Relaxed point defects in ZnBeS2 (Pna21)

Each is one defect in a periodic cell, named by the atoms that it adds and removes. Nearby atoms may have rearranged, and its site needn't be the most stable one. Unless it was free, the lattice is the bulk crystal's, which may come from another functional.

Li in place of one Be atom (Be15LiS32Zn16, charge +1), relaxed in r2SCAN+rVV10:
64
Lattice="-6.2175 -7.2282 5.934 6.2175 -7.2282 5.934 -6.2175 7.2282 5.934" pbc="T T T"
S 0.608 -2.589 2.37
Be -0.505 -0.895 3.028
S -3.49 -2.85 5.057
S -0.395 -0.825 5.125
S -3.404 -6.214 5.176
S 2.327 -6.255 5.276
S -0.539 -4.558 5.332
S -3.73 1.012 5.277
Be 0.384 -6.337 5.948
Be 3.454 -4.662 5.915
Be -2.529 -4.526 5.927
Zn -2.542 -0.89 5.911
Be -5.741 0.904 5.927
Be -2.626 2.703 5.915
Zn 0.623 -2.691 6.023
Zn -5.429 -2.396 6.063
Zn -5.483 4.187 6.114
Li -5.327 -6.187 6.177
S -2.7 -4.41 8.04
S 3.485 -4.418 8.017
S -5.855 0.789 8.034
S -2.752 2.81 8.016
S 0.383 -6.436 8.056
S -2.548 -0.995 8.218
S 0.599 -9.842 8.287
S -2.501 -8.256 8.272
S 3.711 -8.239 8.261
S -5.811 -6.445 8.279
S -5.615 -2.632 8.282
S 0.566 -2.521 8.36
Be -0.554 -0.75 8.806
Be -3.582 -9.939 8.914
Be 2.623 -9.935 8.881
Be -0.497 -8.141 8.881
Zn -3.64 -6.335 8.946
Zn 2.536 -6.337 8.896
Zn -6.825 -4.536 8.925
Zn -0.558 -4.488 8.876
Be -3.576 -2.719 8.898
Be -6.714 -0.924 8.91
Zn -3.72 0.893 8.896
Zn -6.773 2.716 8.96
S -0.671 -0.131 10.889
S -0.85 -12.458 10.989
S -3.453 -10.097 11.019
S -0.431 -8.022 11
S -9.732 -2.8 11.005
S -3.474 -2.818 11.011
S -6.605 -0.846 11.011
S -3.675 -6.218 11.248
S -6.834 -4.608 11.237
S -0.617 -4.633 11.201
Be -5.709 -6.312 11.804
Zn -2.563 -8.149 11.896
Be -2.615 -4.516 11.886
Zn -5.631 -2.733 11.888
Zn -8.719 -0.909 11.9
Zn -2.673 -0.858 11.904
S -5.738 -6.411 13.895
S -2.667 -4.376 13.97
S -2.489 -8.282 14.183
Zn -6.789 -4.539 14.676
Be -3.619 -9.931 14.82
Zn -3.589 -6.33 14.791

Li in place of one Be atom (Be39LiS80Zn40, charge -1), relaxed in r2SCAN+rVV10:
160
Lattice="0 14.4565 0 6.2175 7.2282 -11.8681 -12.4349 7.2282 -5.934" pbc="T T T"
S -2.687 17.27 -15.687
S -5.803 22.477 -15.687
S -2.692 24.504 -15.686
S -2.491 13.441 -15.474
S -5.812 15.236 -15.542
S -5.601 19.078 -15.473
S -2.494 20.67 -15.478
S -5.602 26.317 -15.472
Be -3.59 11.755 -14.838
Be -0.486 13.549 -14.839
Be -6.692 13.56 -14.782
Zn -3.669 15.348 -14.817
Zn -6.762 17.16 -14.813
Zn -0.553 17.175 -14.825
Be -3.585 18.969 -14.842
Be -6.688 20.769 -14.841
Be -0.479 20.78 -14.837
Zn -3.655 22.578 -14.831
Zn -6.751 24.415 -14.833
Zn -0.546 24.404 -14.824
S -3.525 11.638 -12.715
S 2.634 11.67 -12.723
S -6.645 13.643 -12.666
S -0.432 13.676 -12.719
S -3.523 18.863 -12.717
S 2.671 18.856 -12.718
S -6.629 20.889 -12.722
S -0.418 20.896 -12.719
S -0.624 9.83 -12.507
S -3.722 15.473 -12.484
S 2.492 15.47 -12.506
S -6.84 17.065 -12.482
S -0.621 17.057 -12.505
S -3.726 22.697 -12.511
S 2.49 22.708 -12.506
S -6.828 24.282 -12.513
Be -2.635 9.935 -11.871
Be 3.569 9.986 -11.89
Zn 0.512 11.753 -11.852
Zn -2.572 13.569 -11.854
Zn 3.661 13.557 -11.868
Be -5.745 15.364 -11.859
Be 0.477 15.368 -11.87
Be -8.848 17.166 -11.858
Be -2.632 17.16 -11.861
Be 3.588 17.166 -11.873
Zn -5.673 18.964 -11.858
Zn 0.538 18.964 -11.862
Zn -8.775 20.785 -11.857
Zn -2.562 20.79 -11.862
Zn 3.671 20.791 -11.869
Be -5.741 22.59 -11.869
Be 0.486 22.598 -11.873
Be -8.842 24.395 -11.87
Zn -5.671 11.727 -11.842
Zn -8.791 13.557 -11.837
S 0.42 8.022 -9.754
S -2.693 10.048 -9.753
S -8.902 10.057 -9.764
S 3.52 10.06 -9.755
S 0.417 15.252 -9.752
S 3.526 17.28 -9.752
S -5.8 22.479 -9.752
S -5.803 15.251 -9.739
S -8.914 17.271 -9.742
S -2.685 17.28 -9.745
S -8.7 20.658 -9.552
S 3.726 6.216 -9.54
S -5.597 11.854 -9.53
S 0.607 11.859 -9.537
S -8.713 13.446 -9.525
S -2.492 13.445 -9.537
S 3.726 13.445 -9.546
S -5.593 19.079 -9.541
S 0.613 19.085 -9.543
S -2.493 20.675 -9.543
Zn -3.654 8.126 -8.887
Zn 2.581 8.128 -8.9
Zn -6.768 9.946 -8.884
Zn -0.543 9.944 -8.893
Be -9.804 11.747 -8.894
Be 2.632 11.749 -8.907
Be -3.582 11.751 -8.899
Be -6.694 13.548 -8.893
Be -0.478 13.554 -8.896
Zn -9.877 15.35 -8.88
Zn -3.655 15.355 -8.893
Zn 2.569 15.354 -8.889
Zn -6.766 17.178 -8.888
Zn -0.538 17.176 -8.881
Be -9.803 18.978 -8.894
Be -3.581 18.98 -8.899
Be 2.634 18.989 -8.908
Be -6.689 20.772 -8.902
Be -0.475 20.781 -8.904
Zn -9.856 22.579 -8.882
S 2.694 4.408 -6.791
S -0.407 6.433 -6.788
S -9.738 11.63 -6.781
S -3.499 11.642 -6.788
S 2.698 11.637 -6.792
S -6.626 13.667 -6.777
S -0.405 13.668 -6.783
S -9.734 18.869 -6.779
S -3.506 18.864 -6.787
S -6.588 20.883 -6.791
S -3.7 8.243 -6.571
S 2.5 8.242 -6.574
S -9.765 8.252 -6.62
S -0.606 9.826 -6.58
S -6.77 9.854 -6.573
S -9.939 15.472 -6.567
S -3.721 15.474 -6.581
S 2.502 15.47 -6.575
S -6.825 17.062 -6.572
S -0.607 17.053 -6.569
Be -8.791 9.925 -5.953
Zn 0.552 4.506 -5.921
Zn -2.549 6.332 -5.917
Li -11.936 8.15 -5.943
Be -5.719 8.138 -5.937
Be 0.488 8.135 -5.935
Be -2.616 9.939 -5.931
Zn -11.905 11.731 -5.93
Zn 0.554 11.734 -5.931
Zn -5.641 11.755 -5.92
Zn -8.786 13.552 -5.931
Zn -2.555 13.572 -5.929
Be -11.96 15.365 -5.937
Be -5.736 15.37 -5.933
Be 0.489 15.363 -5.91
Be -8.847 17.171 -5.937
Be -2.625 17.162 -5.935
Zn -11.9 18.975 -5.932
Zn -5.654 18.964 -5.927
Zn -8.749 20.8 -5.93
S -5.797 8.021 -3.817
S 0.415 8.024 -3.819
S -2.689 10.05 -3.815
S 0.417 15.246 -3.805
S -5.8 15.252 -3.817
S -2.708 17.279 -3.831
S -5.609 4.628 -3.613
S 0.622 4.631 -3.617
S -2.492 6.214 -3.604
S 0.625 11.838 -3.631
S -5.605 11.857 -3.605
S -2.514 13.442 -3.63
Be -3.597 4.523 -2.97
Be -0.471 6.318 -2.966
Zn -3.65 8.125 -2.953
Be -3.592 11.753 -2.964
Be -0.498 13.51 -2.975
Zn -0.558 2.726 -2.948
Zn -0.539 9.952 -2.945
Zn -3.646 15.354 -2.945
S -0.41 6.449 -0.854
S -0.476 13.545 -0.925
S -0.709 2.728 -0.685
S -0.614 9.817 -0.637
